Relaxed structures from a DFT study of the intrinsic stacking fault on (111) in a random zinc-blende Ga0.5Al0.5As alloy

They can include metastable forms and reference structures, such as a clean host or a free molecule. Learned potentials proposed many of the starting structures, and made any amorphous part.

The alloy (36 Al, 72 As and 36 Ga atoms), relaxed in r2SCAN:
144
Lattice="12.0386 -6.9505 0 0 13.9009 0 0 -2.3168 19.689" pbc="T T T"
Al 10.032 -5.793 0.407
Al 4.017 -2.314 0.406
Ga 8.022 -2.318 0.405
Al 12.037 -2.316 0.402
Al 2.009 1.158 0.403
Ga 6.017 1.157 0.405
Al 10.032 1.161 0.407
Ga 4.015 4.635 0.407
Ga 8.023 4.637 0.405
Al 2.006 8.105 0.406
Ga 6.022 8.102 0.408
Ga 0 11.585 0.406
As 10.034 -5.787 2.861
As 4.012 -2.317 2.862
As 8.025 -2.316 2.864
As 2.008 1.163 2.862
As 6.017 1.161 2.863
As 10.032 1.161 2.864
As -0.001 4.637 2.86
As 4.013 4.634 2.865
As 8.027 4.635 2.862
As 2.005 8.11 2.863
As 6.02 8.111 2.865
As 0 11.585 2.866
Al 8.029 -4.635 3.68
Ga 2.008 -1.153 3.681
Ga 6.017 -1.155 3.681
Al 10.031 -1.155 3.681
Ga 0.004 2.322 3.684
Ga 4.011 2.318 3.684
Al 8.022 2.317 3.679
Ga 2.006 5.789 3.685
Ga 6.021 5.791 3.678
Al 10.032 5.8 3.679
Al 0.001 9.265 3.684
Al 4.011 9.265 3.682
As 8.025 -4.634 6.138
As 2.005 -1.16 6.14
As 6.019 -1.162 6.141
As 10.029 -1.16 6.138
As 0 2.316 6.139
As 4.013 2.317 6.141
As 8.025 2.315 6.136
As 12.037 2.317 6.141
As 2.008 5.792 6.142
As 6.02 5.791 6.138
As 10.034 5.788 6.137
As 4.014 9.265 6.138
Al 12.036 -6.95 6.956
Al 6.02 -3.479 6.959
Ga 10.033 -3.477 6.959
Al 4.013 0 6.954
Ga 8.023 0.001 6.959
Ga 12.035 -0.005 6.958
Ga 2.004 3.475 6.954
Ga 6.022 3.474 6.956
Al 10.027 3.473 6.962
Ga 8.028 6.949 6.956
Al 4.016 6.951 6.959
Al 2.008 10.423 6.957
As 6.017 -3.473 9.415
As 10.03 -3.473 9.415
As 0.003 0 9.413
As 4.012 0.001 9.413
As 8.025 -0.003 9.415
As 2.01 3.478 9.413
As 6.017 3.477 9.414
As 10.035 3.477 9.416
As 4.014 6.95 9.414
As 0.002 6.951 9.417
As 8.025 6.951 9.414
As 2.005 10.429 9.415
Ga 10.032 -5.793 10.236
Ga 4.012 -2.315 10.244
Al 8.02 -2.321 10.24
Ga 2.008 1.162 10.24
Ga 6.018 1.158 10.236
Al 10.029 1.16 10.237
Al 0.002 4.63 10.236
Al 4.014 4.636 10.24
Ga 8.025 4.635 10.236
Al 2.012 8.114 10.239
Ga 6.02 8.11 10.241
Al 0.002 11.588 10.245
As 10.034 -5.793 12.705
As 4.013 -2.314 12.711
As 8.024 -2.319 12.705
As 2.007 1.161 12.707
As 6.02 1.161 12.705
As 10.031 1.153 12.704
As -0.001 4.631 12.704
As 4.011 4.637 12.706
As 8.025 4.632 12.705
As 2.008 8.111 12.706
As 6.017 8.11 12.708
As 0.005 11.582 12.707
Ga 6.017 -3.474 13.536
Al 10.03 -3.476 13.53
Al 0.003 -0.003 13.532
Ga 4.014 0.004 13.531
Al 8.02 -0.004 13.531
Ga 2.007 3.476 13.537
Al 6.014 3.477 13.529
Al 10.036 3.473 13.527
Al 0.004 6.948 13.531
Ga 4.011 6.954 13.539
Ga 8.025 6.951 13.527
Ga 2.015 10.424 13.54
As 6.02 -3.474 16.002
As 10.028 -3.472 15.997
As 0.001 0.001 15.999
As 4.012 0.001 15.999
As 8.024 0 15.999
As 2.004 3.474 16.003
As 6.018 3.47 15.995
As 10.034 3.474 15.994
As 0 6.95 15.998
As 4.013 6.949 16.005
As 8.027 6.949 15.996
As 2.01 10.424 16.004
Al 10.032 -5.788 16.816
Ga 4.017 -2.314 16.819
Ga 8.022 -2.313 16.824
Ga 12.035 -2.317 16.821
Ga 2.007 1.159 16.822
Ga 6.017 1.153 16.825
Al 10.032 1.159 16.819
Al 4.014 4.628 16.817
Al 8.024 4.628 16.811
Ga 2.006 8.107 16.823
Al 6.022 8.108 16.814
Al 0.001 11.583 16.816
As 10.032 -5.794 19.273
As 4.013 -2.317 19.277
As 8.025 -2.316 19.28
As 12.037 -2.317 19.279
As 2.006 1.158 19.279
As 6.019 1.157 19.28
As 10.031 1.159 19.275
As 4.012 4.634 19.273
As 8.028 4.634 19.27
As 2.01 8.107 19.281
As 6.018 8.104 19.273
As 0.001 11.586 19.273

The alloy (36 Al, 72 As and 36 Ga atoms), relaxed in r2SCAN:
144
Lattice="12.0386 -6.9505 0 0 13.9009 0 2.0064 1.1584 19.6891" pbc="T T T"
Ga 8.022 -2.317 0.405
Al 12.038 -2.315 0.402
Al 2.009 1.159 0.403
Ga 6.017 1.157 0.405
Al 10.033 1.162 0.407
Ga 4.015 4.636 0.407
Ga 8.024 4.637 0.406
Ga 12.039 4.635 0.406
Al 2.006 8.106 0.405
Ga 6.022 8.102 0.407
Al 10.032 8.108 0.406
Al 4.018 11.587 0.406
As 8.024 -2.319 2.865
As 12.036 -2.316 2.861
As 2.006 1.16 2.862
As 6.015 1.158 2.863
As 10.03 1.158 2.864
As 4.011 4.631 2.864
As 8.026 4.632 2.862
As 12.037 4.631 2.866
As 2.004 8.107 2.862
As 6.018 8.108 2.864
As 10.033 8.111 2.861
As 4.01 11.581 2.863
Ga 12.042 -4.63 3.684
Ga 6.015 -1.157 3.68
Al 10.03 -1.158 3.681
Ga 4.01 2.317 3.684
Al 8.021 2.315 3.68
Al 12.039 2.312 3.684
Ga 2.005 5.787 3.684
Ga 6.019 5.789 3.678
Al 10.031 5.798 3.679
Al 4.01 9.263 3.682
Al 8.027 9.264 3.679
Ga 2.006 12.746 3.681
As 12.041 -4.632 6.139
As 6.021 -1.159 6.14
As 10.03 -1.158 6.139
As 4.015 2.32 6.14
As 8.027 2.318 6.136
As 12.038 2.32 6.141
As 2.01 5.795 6.142
As 6.021 5.793 6.138
As 10.035 5.791 6.137
As 4.016 9.268 6.137
As 8.026 9.269 6.137
As 2.007 12.744 6.14
Ga 10.034 -3.475 6.958
Al 4.014 0.002 6.953
Ga 8.024 0.003 6.959
Ga 12.037 -0.003 6.958
Ga 2.006 3.478 6.954
Ga 6.023 3.476 6.956
Al 10.029 3.476 6.962
Al 4.017 6.954 6.959
Ga 8.029 6.95 6.956
Al 12.038 6.953 6.956
Al 2.009 10.425 6.958
Al 6.021 10.424 6.958
As 10.03 -3.474 9.415
As 4.013 0 9.413
As 8.024 -0.005 9.417
As 12.039 -0.001 9.417
As 2.01 3.477 9.414
As 6.017 3.474 9.414
As 10.034 3.475 9.415
As 4.012 6.948 9.415
As 12.04 6.95 9.412
As 8.024 6.95 9.413
As 2.004 10.428 9.415
As 6.018 10.427 9.414
Al 8.021 -2.321 10.24
Al 12.038 -2.322 10.236
Ga 2.008 1.159 10.239
Ga 6.019 1.158 10.238
Al 10.027 1.159 10.237
Al 4.017 4.635 10.241
Ga 8.023 4.631 10.236
Al 12.038 4.637 10.245
Al 2.01 8.111 10.24
Ga 6.017 8.111 10.24
Ga 10.033 8.11 10.235
Ga 4.014 11.586 10.244
As 8.025 -2.317 12.706
As 12.041 -2.32 12.704
As 2.012 1.16 12.707
As 6.022 1.16 12.708
As 10.03 1.155 12.704
As 4.015 4.634 12.707
As 8.025 4.634 12.705
As 12.036 4.631 12.707
As 2.004 8.107 12.706
As 6.016 8.113 12.707
As 10.032 8.109 12.703
As 4.013 11.586 12.71
Ga 10.03 -3.475 13.533
Ga 4.021 0 13.533
Ga 8.024 0 13.539
Al 12.035 -0.003 13.531
Al 2.011 3.476 13.534
Ga 6.021 3.476 13.536
Al 10.026 3.47 13.53
Ga 4.013 6.951 13.537
Al 8.022 6.951 13.525
Al 12.043 6.95 13.526
Al 2.008 10.423 13.532
Ga 6.017 10.43 13.536
As 10.034 -3.477 16
As 4.016 -0.001 16
As 8.027 0.001 16.003
As 12.034 0.003 15.998
As 2.008 3.475 16.001
As 6.019 3.476 16.002
As 10.031 3.476 15.999
As 8.024 6.946 15.992
As 4.011 6.95 16.003
As 12.041 6.951 15.993
As 2.007 10.426 15.999
As 6.018 10.424 16.003
Al 8.027 -2.318 16.814
Al 12.04 -2.312 16.817
Al 2.008 1.157 16.817
Ga 6.023 1.16 16.82
Ga 10.028 1.163 16.825
Ga 4.014 4.635 16.822
Ga 8.024 4.63 16.825
Al 12.038 4.636 16.818
Ga 2.003 8.109 16.821
Al 6.021 8.104 16.816
Al 10.031 8.103 16.811
Ga 4.013 11.584 16.823
As 8.025 -2.32 19.273
As 12.039 -2.318 19.274
As 2.009 1.161 19.274
As 6.02 1.158 19.277
As 10.032 1.161 19.28
As 4.013 4.634 19.279
As 8.026 4.633 19.28
As 12.037 4.635 19.275
As 2.005 8.11 19.279
As 6.02 8.11 19.273
As 10.035 8.11 19.27
As 4.017 11.584 19.281

The alloy (36 Al, 72 As and 36 Ga atoms), relaxed in r2SCAN:
144
Lattice="12.0386 -6.9505 0 0 13.9009 0 -2.0064 1.1584 19.6891" pbc="T T T"
Al 10.032 -5.792 0.407
Al 4.017 -2.314 0.406
Ga 8.021 -2.318 0.406
Al 2.008 1.158 0.403
Ga 6.016 1.157 0.405
Al 10.032 1.162 0.407
Al -0.002 4.635 0.402
Ga 4.015 4.635 0.407
Ga 8.023 4.637 0.406
Al 2.005 8.106 0.406
Ga 6.022 8.102 0.406
Ga 0 11.585 0.407
As 10.036 -5.79 2.861
As 8.027 -2.319 2.865
As 2.009 1.16 2.862
As 6.019 1.158 2.863
As 10.033 1.159 2.864
As 0 4.634 2.86
As 4.014 4.631 2.864
As 8.029 4.632 2.862
As 2.007 8.107 2.863
As 6.022 8.108 2.864
As 0.001 11.582 2.866
As 4.014 11.581 2.862
Al 8.03 -4.637 3.679
Ga 2.009 -1.155 3.681
Ga 6.018 -1.157 3.68
Al 10.032 -1.157 3.681
Ga 0.006 2.32 3.684
Ga 4.013 2.317 3.684
Al 8.023 2.315 3.679
Ga 2.007 5.787 3.684
Ga 6.021 5.789 3.677
Al 10.034 5.798 3.679
Al 0.002 9.263 3.684
Al 4.013 9.263 3.682
As 8.023 -4.632 6.137
As 2.004 -1.157 6.141
As 6.017 -1.158 6.141
As 10.027 -1.158 6.138
As -0.001 2.319 6.139
As 4.012 2.32 6.14
As 8.024 2.318 6.136
As 2.007 5.794 6.142
As 6.018 5.793 6.137
As 10.032 5.791 6.137
As -0.004 9.27 6.141
As 4.013 9.268 6.137
Ga 10.032 -3.475 6.959
Al -0.003 0.003 6.956
Al 4.012 0.002 6.954
Ga 8.022 0.003 6.96
Ga 2.004 3.478 6.954
Ga 6.021 3.476 6.956
Al 10.026 3.476 6.963
Ga -0.005 6.948 6.957
Al 4.015 6.953 6.959
Ga 8.026 6.95 6.956
Al 2.007 10.425 6.957
Al 6.018 10.424 6.958
As 6.018 -3.474 9.414
As 10.032 -3.475 9.416
As 0.004 -0.001 9.413
As 4.013 0 9.413
As 8.026 -0.005 9.416
As 2.01 3.476 9.414
As 6.018 3.475 9.413
As 10.037 3.476 9.417
As 0.002 6.95 9.416
As 4.012 6.949 9.414
As 8.027 6.95 9.413
As 2.005 10.429 9.414
Ga 10.036 -5.794 10.236
Ga 4.013 -2.316 10.244
Al 8.021 -2.322 10.241
Ga 2.008 1.16 10.241
Ga 6.018 1.157 10.236
Al 10.031 1.159 10.238
Al 0.003 4.631 10.235
Al 4.014 4.633 10.241
Ga 8.026 4.632 10.235
Al 2.008 8.113 10.239
Ga 6.02 8.111 10.238
Al 0.003 11.589 10.245
As 10.038 -5.793 12.705
As 4.011 -2.316 12.71
As 8.028 -2.32 12.706
As 2.008 1.162 12.709
As 6.021 1.157 12.705
As 10.031 1.155 12.705
As 0.001 4.634 12.704
As 4.011 4.634 12.705
As 8.025 4.629 12.705
As 2.004 8.113 12.705
As 6.017 8.107 12.705
As 0.002 11.586 12.709
Al 10.037 -3.476 13.533
Ga 0.008 0 13.536
Ga 4.013 0.003 13.532
Al 8.024 -0.004 13.531
Ga 2.006 3.477 13.538
Al 6.013 3.472 13.529
Al 10.036 3.472 13.531
Ga 0.001 6.95 13.538
Al 8.03 6.949 13.522
Al 4.007 6.951 13.53
Ga 2.004 10.429 13.54
Ga 6.017 10.425 13.531
As 6.02 -3.477 15.999
As 10.033 -3.476 16
As 0.003 0 16.002
As 4.014 0.002 16
As 8.021 0.003 15.997
As 2.005 3.476 16.003
As 6.019 3.476 15.998
As 10.031 3.475 15.998
As -0.003 6.95 16.003
As 4.011 6.946 15.996
As 8.028 6.949 15.991
As 2.006 10.424 16.006
Al 10.033 -5.793 16.817
Al 4.014 -2.316 16.814
Al 8.026 -2.313 16.816
Ga 2.01 1.16 16.82
Ga 6.014 1.163 16.825
Ga 10.028 1.159 16.82
Ga 0 4.635 16.822
Ga 4.012 4.629 16.825
Al 8.026 4.636 16.818
Al 2.007 8.104 16.817
Al 6.018 8.103 16.811
Ga -0.001 11.584 16.822
As 10.033 -5.79 19.274
As 8.025 -2.318 19.274
As 2.006 1.158 19.277
As 6.018 1.16 19.28
As 10.03 1.16 19.279
As -0.001 4.634 19.28
As 4.012 4.633 19.28
As 8.024 4.635 19.275
As 2.005 8.11 19.274
As 6.021 8.11 19.27
As 0.003 11.584 19.281
As 4.011 11.581 19.273

The alloy (36 Al, 72 As and 36 Ga atoms), relaxed in r2SCAN:
144
Lattice="12.0386 -6.9505 0 0 13.9009 0 2.0064 1.1584 19.6893" pbc="T T T"
Ga 8.021 -2.319 0.412
Al 12.04 -2.315 0.4
Al 2.01 1.159 0.402
Ga 6.016 1.156 0.411
Al 10.033 1.162 0.406
Ga 4.017 4.636 0.412
Ga 8.023 4.638 0.413
Ga 12.038 4.636 0.412
Al 2.006 8.106 0.404
Ga 6.022 8.103 0.416
Al 10.031 8.108 0.406
Al 4.016 11.586 0.404
As 8.026 -2.318 2.869
As 12.039 -2.315 2.859
As 2.008 1.162 2.861
As 6.017 1.158 2.868
As 10.033 1.16 2.864
As 4.013 4.633 2.868
As 8.028 4.633 2.869
As 12.039 4.633 2.87
As 2.006 8.108 2.861
As 6.02 8.109 2.871
As 10.035 8.112 2.861
As 4.012 11.582 2.861
Ga 12.043 -4.629 3.685
Ga 6.015 -1.158 3.682
Al 10.032 -1.157 3.682
Ga 4.011 2.317 3.686
Al 8.023 2.315 3.683
Al 12.04 2.313 3.685
Ga 2.005 5.789 3.685
Ga 6.021 5.789 3.683
Al 10.033 5.8 3.683
Al 4.01 9.264 3.683
Al 8.03 9.264 3.683
Ga 2.009 12.747 3.682
As 12.037 -4.633 6.14
As 6.017 -1.161 6.142
As 10.027 -1.159 6.14
As 4.011 2.318 6.142
As 8.025 2.316 6.14
As 12.035 2.318 6.143
As 2.007 5.793 6.143
As 6.018 5.79 6.142
As 10.032 5.789 6.141
As 4.012 9.266 6.139
As 8.024 9.267 6.141
As 2.003 12.742 6.142
Ga 10.032 -3.476 6.961
Al 4.011 0 6.954
Ga 8.022 0.001 6.962
Ga 12.035 -0.004 6.959
Ga 2.003 3.476 6.955
Ga 6.02 3.473 6.96
Al 10.027 3.474 6.965
Ga 8.026 6.95 6.96
Al 4.015 6.952 6.961
Al 12.036 6.953 6.958
Al 2.007 10.424 6.959
Al 6.018 10.422 6.959
As 10.032 -3.473 9.419
As 4.014 0.001 9.413
As 8.026 -0.003 9.42
As 12.042 0.001 9.418
As 2.01 3.476 9.414
As 6.02 3.475 9.418
As 10.037 3.477 9.42
As 4.016 6.948 9.417
As 8.027 6.951 9.417
As 12.042 6.952 9.416
As 2.006 10.429 9.417
As 6.019 10.428 9.415
Al 8.02 -2.321 10.236
Al 12.042 -2.318 10.231
Ga 2.01 1.159 10.236
Ga 6.018 1.157 10.235
Al 10.031 1.16 10.234
Al 4.014 4.632 10.235
Ga 8.026 4.633 10.233
Al 12.042 4.639 10.242
Al 2.013 8.111 10.234
Ga 6.021 8.112 10.237
Ga 10.034 8.11 10.233
Ga 4.013 11.586 10.239
As 8.027 -2.313 12.692
As 12.038 -2.316 12.69
As 2.004 1.159 12.693
As 6.021 1.158 12.693
As 10.032 1.157 12.692
As 4.014 4.631 12.691
As 8.024 4.632 12.694
As 12.037 4.633 12.695
As 2.005 8.108 12.691
As 6.016 8.106 12.694
As 10.032 8.109 12.692
As 4.012 11.583 12.694
Al 12.038 -4.63 13.518
Ga 6.014 -1.159 13.517
Al 10.034 -1.156 13.522
Ga 4.013 2.313 13.515
Al 8.028 2.316 13.516
Al 12.04 2.314 13.522
Ga 2.011 5.792 13.519
Al 6.018 5.787 13.519
Al 10.029 5.792 13.517
Ga 4.01 9.268 13.517
Ga 8.021 9.27 13.511
Ga 2.01 12.743 13.516
As 12.038 -4.634 15.983
As 6.017 -1.157 15.985
As 10.033 -1.156 15.986
As 4.013 2.317 15.983
As 8.027 2.316 15.985
As 12.036 2.314 15.986
As 2.011 5.79 15.986
As 6.023 5.792 15.984
As 10.029 5.789 15.984
As 4.015 9.268 15.985
As 8.024 9.27 15.982
As 2.003 12.742 15.984
Al 8.027 -2.315 16.807
Al 12.038 -2.315 16.81
Al 2.008 1.157 16.808
Ga 6.02 1.162 16.811
Ga 10.029 1.159 16.821
Ga 4.021 4.634 16.81
Ga 8.023 4.629 16.821
Al 12.036 4.631 16.81
Ga 2.008 8.109 16.808
Al 6.023 8.108 16.809
Al 10.028 8.107 16.805
Ga 4.009 11.587 16.81
As 8.025 -2.322 19.276
As 12.039 -2.316 19.276
As 2.007 1.16 19.274
As 6.02 1.159 19.277
As 10.031 1.158 19.285
As 4.016 4.635 19.278
As 8.028 4.632 19.285
As 12.036 4.637 19.277
As 2.006 8.11 19.276
As 6.022 8.11 19.275
As 10.031 8.109 19.274
As 4.013 11.585 19.279

The alloy (36 Al, 72 As and 36 Ga atoms), relaxed in r2SCAN:
144
Lattice="12.0386 -6.9505 0 0 13.9009 0 -2.0064 1.1584 19.6893" pbc="T T T"
Al 10.03 -5.792 0.406
Al 4.016 -2.314 0.404
Ga 8.02 -2.319 0.411
Al 2.009 1.159 0.402
Ga 6.017 1.156 0.41
Al 10.03 1.162 0.408
Al -0.001 4.635 0.401
Ga 4.018 4.635 0.413
Ga 8.021 4.637 0.412
Al 2.007 8.106 0.404
Ga 6.022 8.102 0.415
Ga -0.002 11.587 0.413
As 10.034 -5.788 2.861
As 8.025 -2.318 2.869
As 2.007 1.161 2.861
As 6.017 1.159 2.867
As 10.031 1.159 2.865
As -0.001 4.635 2.86
As 4.013 4.632 2.869
As 8.027 4.633 2.868
As 2.005 8.108 2.862
As 6.019 8.109 2.871
As -0.001 11.584 2.871
As 4.011 11.582 2.862
Al 8.029 -4.636 3.683
Ga 2.008 -1.154 3.682
Ga 6.015 -1.158 3.682
Al 10.032 -1.157 3.683
Ga 0.004 2.321 3.685
Ga 4.011 2.316 3.686
Al 8.022 2.315 3.684
Ga 2.005 5.788 3.685
Ga 6.02 5.789 3.683
Al 10.032 5.801 3.683
Al 0.001 9.263 3.685
Al 4.01 9.264 3.683
As 8.027 -4.634 6.14
As 2.006 -1.159 6.142
As 6.021 -1.161 6.142
As 10.03 -1.159 6.141
As 0.001 2.317 6.14
As 4.015 2.318 6.142
As 8.027 2.316 6.14
As 2.01 5.792 6.142
As 6.021 5.79 6.142
As 10.035 5.789 6.141
As 0 9.268 6.142
As 4.015 9.265 6.139
Ga 10.034 -3.476 6.961
Al -0.001 0.002 6.958
Al 4.014 0 6.954
Ga 8.024 0.001 6.962
Ga 2.005 3.476 6.955
Ga 6.022 3.474 6.96
Al 10.029 3.475 6.965
Ga -0.002 6.946 6.959
Ga 8.028 6.95 6.96
Al 4.017 6.952 6.961
Al 2.009 10.423 6.959
Al 6.02 10.422 6.959
As 6.015 -3.473 9.415
As 10.029 -3.473 9.419
As 0 0.001 9.416
As 4.011 0 9.413
As 8.023 -0.003 9.42
As 2.007 3.476 9.415
As 6.017 3.475 9.419
As 10.034 3.478 9.419
As 4.012 6.948 9.417
As 0 6.952 9.418
As 8.024 6.951 9.417
As 2.003 10.428 9.417
Ga 10.031 -5.791 10.234
Ga 4.011 -2.315 10.239
Al 8.018 -2.321 10.236
Ga 2.008 1.159 10.236
Ga 6.016 1.157 10.235
Al 10.028 1.161 10.234
Al 0.001 4.632 10.23
Al 4.012 4.632 10.236
Ga 8.024 4.633 10.234
Al 2.011 8.111 10.235
Ga 6.019 8.112 10.237
Al 0.001 11.59 10.241
As 10.034 -5.791 12.692
As 4.012 -2.316 12.694
As 8.029 -2.314 12.692
As 2.005 1.16 12.693
As 6.022 1.159 12.693
As 10.034 1.157 12.692
As 0 4.634 12.689
As 4.015 4.63 12.692
As 8.025 4.632 12.694
As 2.005 8.108 12.692
As 6.019 8.105 12.693
As 0 11.584 12.695
Ga 8.023 -4.631 13.513
Ga 2.007 -1.155 13.517
Ga 6.017 -1.158 13.515
Al 10.037 -1.157 13.521
Al 0.001 2.322 13.517
Ga 4.012 2.311 13.516
Al 8.028 2.314 13.517
Ga 2.01 5.788 13.519
Al 6.018 5.787 13.521
Al 10.032 5.793 13.516
Al 0 9.268 13.522
Ga 4.014 9.267 13.513
As 8.026 -4.633 15.983
As 2.005 -1.157 15.985
As 6.019 -1.157 15.984
As 10.039 -1.158 15.985
As 0.001 2.319 15.982
As 4.014 2.314 15.985
As 8.024 2.315 15.985
As 2.009 5.792 15.986
As 6.019 5.788 15.985
As 10.028 5.793 15.983
As 0 9.268 15.986
As 4.012 9.269 15.982
Al 10.035 -5.793 16.808
Al 4.014 -2.315 16.806
Al 8.028 -2.313 16.806
Ga 2.007 1.161 16.811
Ga 6.017 1.157 16.814
Ga 10.032 1.158 16.816
Ga 0.009 4.634 16.815
Ga 4.011 4.628 16.814
Al 8.025 4.631 16.814
Al 2.008 8.11 16.808
Al 6.016 8.107 16.804
Ga -0.004 11.587 16.814
As 10.031 -5.789 19.275
As 8.024 -2.317 19.274
As 2.008 1.159 19.277
As 6.017 1.158 19.281
As 10.03 1.161 19.281
As 0.003 4.636 19.28
As 4.014 4.631 19.281
As 8.023 4.636 19.28
As 2.01 8.109 19.275
As 6.018 8.108 19.273
As -0.001 11.586 19.281
As 4.012 11.579 19.275

The alloy (36 Al, 72 As and 36 Ga atoms), relaxed in r2SCAN:
144
Lattice="12.0386 -6.9505 0 0 13.9009 0 0 -2.3168 19.6891" pbc="T T T"
Al 10.031 -5.792 0.406
Al 4.016 -2.314 0.404
Ga 8.02 -2.318 0.412
Al 2.01 1.159 0.402
Ga 6.017 1.155 0.409
Al 10.031 1.161 0.407
Al 0 4.635 0.4
Ga 4.017 4.634 0.412
Ga 8.022 4.636 0.414
Al 2.007 8.106 0.404
Ga 6.022 8.102 0.415
Ga -0.001 11.586 0.412
As 10.035 -5.789 2.862
As 4.011 -2.32 2.862
As 8.025 -2.318 2.87
As 2.008 1.161 2.861
As 6.017 1.158 2.866
As 10.031 1.158 2.865
As -0.001 4.635 2.859
As 4.013 4.631 2.869
As 8.027 4.632 2.869
As 2.005 8.107 2.862
As 6.02 8.108 2.871
As 0 11.583 2.87
Al 8.03 -4.637 3.683
Ga 2.008 -1.154 3.682
Ga 6.015 -1.158 3.682
Al 10.032 -1.157 3.683
Ga 0.005 2.321 3.685
Ga 4.011 2.316 3.686
Al 8.023 2.314 3.683
Ga 2.005 5.788 3.685
Ga 6.02 5.789 3.684
Al 10.032 5.8 3.683
Al 0.001 9.263 3.685
Al 4.01 9.264 3.684
As 8.025 -4.631 6.14
As 2.005 -1.156 6.142
As 6.019 -1.158 6.142
As 10.029 -1.156 6.141
As 0 2.319 6.14
As 4.013 2.32 6.142
As 8.026 2.318 6.14
As 12.037 2.321 6.142
As 2.008 5.795 6.143
As 6.02 5.793 6.142
As 10.034 5.792 6.14
As 4.014 9.268 6.139
Al 12.037 -6.946 6.958
Al 6.019 -3.477 6.959
Ga 10.033 -3.474 6.961
Al 4.013 0.002 6.954
Ga 8.023 0.002 6.963
Ga 12.036 -0.002 6.959
Ga 2.004 3.478 6.954
Ga 6.021 3.475 6.96
Al 10.028 3.476 6.965
Al 4.016 6.954 6.961
Ga 8.028 6.951 6.96
Al 2.008 10.426 6.959
As 6.017 -3.476 9.415
As 10.03 -3.475 9.419
As 0.002 -0.001 9.416
As 4.013 -0.002 9.413
As 8.025 -0.005 9.42
As 2.009 3.474 9.414
As 6.018 3.473 9.419
As 10.036 3.475 9.419
As 0.001 6.949 9.418
As 4.015 6.946 9.417
As 8.025 6.948 9.417
As 2.004 10.426 9.417
Ga 10.032 -5.793 10.234
Ga 4.012 -2.317 10.239
Al 8.019 -2.323 10.236
Ga 2.009 1.157 10.235
Ga 6.017 1.155 10.235
Al 10.03 1.158 10.235
Al 0.002 4.63 10.23
Al 4.013 4.63 10.236
Ga 8.025 4.631 10.233
Al 2.012 8.109 10.234
Ga 6.02 8.11 10.237
Al 0.002 11.588 10.241
As 10.033 -5.788 12.693
As 4.012 -2.317 12.694
As 8.027 -2.312 12.692
As 2.004 1.16 12.692
As 6.021 1.158 12.693
As 10.033 1.157 12.693
As 0 4.635 12.689
As 4.014 4.631 12.692
As 8.025 4.633 12.694
As 2.006 8.109 12.691
As 6.017 8.108 12.694
As 0 11.585 12.695
Ga 8.021 -4.628 13.514
Ga 2.011 -1.155 13.516
Ga 6.016 -1.16 13.516
Al 10.034 -1.159 13.522
Al 0.001 2.323 13.517
Ga 4.012 2.31 13.515
Al 8.027 2.315 13.518
Ga 2.007 5.792 13.52
Al 6.018 5.79 13.518
Al 10.032 5.795 13.516
Al 0.003 9.267 13.522
Ga 4.011 9.269 13.517
As 8.025 -4.632 15.983
As 2.006 -1.156 15.983
As 6.02 -1.159 15.985
As 10.031 -1.16 15.987
As 0.005 2.316 15.983
As 4.015 2.316 15.984
As 8.025 2.314 15.985
As 12.036 2.316 15.986
As 2.008 5.792 15.987
As 6.02 5.794 15.983
As 10.031 5.793 15.982
As 4.012 9.269 15.984
Al 10.034 -5.788 16.808
Ga 4.013 -2.313 16.808
Ga 8.023 -2.318 16.813
Ga 2.015 1.159 16.811
Ga 6.017 1.154 16.814
Al 10.031 1.156 16.815
Ga 0.001 4.633 16.812
Al 4.017 4.632 16.808
Al 8.022 4.631 16.809
Ga 2.004 8.111 16.812
Al 6.02 8.111 16.808
Al 0.001 11.583 16.808
As 10.031 -5.791 19.275
As 4.014 -2.316 19.275
As 8.024 -2.318 19.28
As 2.009 1.16 19.278
As 6.021 1.155 19.282
As 10.029 1.161 19.28
As -0.001 4.636 19.279
As 4.015 4.633 19.275
As 8.025 4.632 19.276
As 2.007 8.109 19.28
As 6.019 8.104 19.276
As 0.001 11.586 19.274
